Relaxed crystal structures

Co2TiGe (Fm-3m), relaxed in r2SCAN:
{"group": "Fm-3m", "cell": {"a": 5.804}, "sites": [["Ti", "4a", 0, 0, 0], ["Ge", "4b", 0.5, 0.5, 0.5], ["Co", "8c", 0.25, 0.25, 0.25]]}

Co2FeGe (Fm-3m), relaxed in r2SCAN:
{"group": "Fm-3m", "cell": {"a": 5.701}, "sites": [["Fe", "4a", 0, 0, 0], ["Ge", "4b", 0.5, 0.5, 0.5], ["Co", "8c", 0.25, 0.25, 0.25]]}

Co2FeGe (Fm-3m), relaxed in LDA:
{"group": "Fm-3m", "cell": {"a": 5.579}, "sites": [["Fe", "4a", 0, 0, 0], ["Ge", "4b", 0.5, 0.5, 0.5], ["Co", "8c", 0.25, 0.25, 0.25]]}

LaCoGe (P4/nmm), relaxed in r2SCAN:
{"group": "P4/nmm", "origin": 2, "cell": {"a": 4.264, "c": 6.918}, "sites": [["La", "2c", 0.25, 0.25, 0.6951], ["Co", "2a", 0.75, 0.25, 0], ["Ge", "2c", 0.25, 0.25, 0.1808]]}

LaCoGe (P4/nmm), no spin, relaxed in r2SCAN:
{"group": "P4/nmm", "origin": 2, "cell": {"a": 4.132, "c": 7.237}, "sites": [["La", "2c", 0.25, 0.25, 0.6972], ["Co", "2a", 0.75, 0.25, 0], ["Ge", "2c", 0.25, 0.25, 0.1728]]}

MnFeCo4Ge2 (P4/mmm), relaxed in r2SCAN:
{"group": "P4/mmm", "cell": {"a": 4.015, "c": 5.714}, "sites": [["Mn", "1a", 0, 0, 0], ["Fe", "1d", 0.5, 0.5, 0.5], ["Ge", "1b", 0, 0, 0.5], ["Ge", "1c", 0.5, 0.5, 0], ["Co", "4i", 0, 0.5, 0.2555]]}

MnCo5Ge2 (P4/mmm), relaxed in r2SCAN:
{"group": "P4/mmm", "cell": {"a": 4.01, "c": 5.709}, "sites": [["Mn", "1a", 0, 0, 0], ["Co", "1d", 0.5, 0.5, 0.5], ["Ge", "1b", 0, 0, 0.5], ["Ge", "1c", 0.5, 0.5, 0], ["Co", "4i", 0, 0.5, 0.2573]]}

Fe2CoGe (F-43m), relaxed in r2SCAN:
{"group": "F-43m", "cell": {"a": 5.688}, "sites": [["Ge", "4a", 0, 0, 0], ["Fe", "4b", 0.5, 0.5, 0.5], ["Fe", "4c", 0.25, 0.25, 0.25], ["Co", "4d", 0.75, 0.75, 0.75]]}

MnCo4ZnGe2 (P4/mmm), relaxed in r2SCAN:
{"group": "P4/mmm", "cell": {"a": 4.016, "c": 5.718}, "sites": [["Mn", "1a", 0, 0, 0], ["Zn", "1d", 0.5, 0.5, 0.5], ["Ge", "1b", 0, 0, 0.5], ["Ge", "1c", 0.5, 0.5, 0], ["Co", "4i", 0, 0.5, 0.2491]]}

MnFeCo4Ge2 (R-3m), relaxed in r2SCAN:
{"group": "R-3m", "cell": {"a": 4.022, "c": 19.727}, "sites": [["Mn", "3a", 0, 0, 0], ["Fe", "3b", 0, 0, 0.5], ["Ge", "6c", 0, 0, 0.2519], ["Co", "6c", 0, 0, 0.127], ["Co", "6c", 0, 0, 0.3769]]}

MnFeCo4Ge2 (Amm2), relaxed in r2SCAN:
{"group": "Amm2", "cell": {"a": 4.036, "b": 5.627, "c": 8.188}, "sites": [["Ge", "2a", 0, 0, 0.3333], ["Mn", "2a", 0, 0, 0.8441], ["Co", "4d", 0, 0.2505, 0.0909], ["Ge", "2b", 0.5, 0, 0.6137], ["Fe", "2b", 0.5, 0, 0.0958], ["Co", "4e", 0.5, 0.2576, 0.8531]]}

MnFeCo4Ge2 (Amm2), no spin, relaxed in r2SCAN:
{"group": "Amm2", "cell": {"a": 3.992, "b": 4.964, "c": 8.743}, "sites": [["Ge", "2a", 0, 0, 0.3333], ["Mn", "2a", 0, 0, 0.8356], ["Co", "4d", 0, 0.2449, 0.084], ["Ge", "2b", 0.5, 0, 0.6555], ["Fe", "2b", 0.5, 0, 0.1607], ["Co", "4e", 0.5, 0.2433, 0.9101]]}
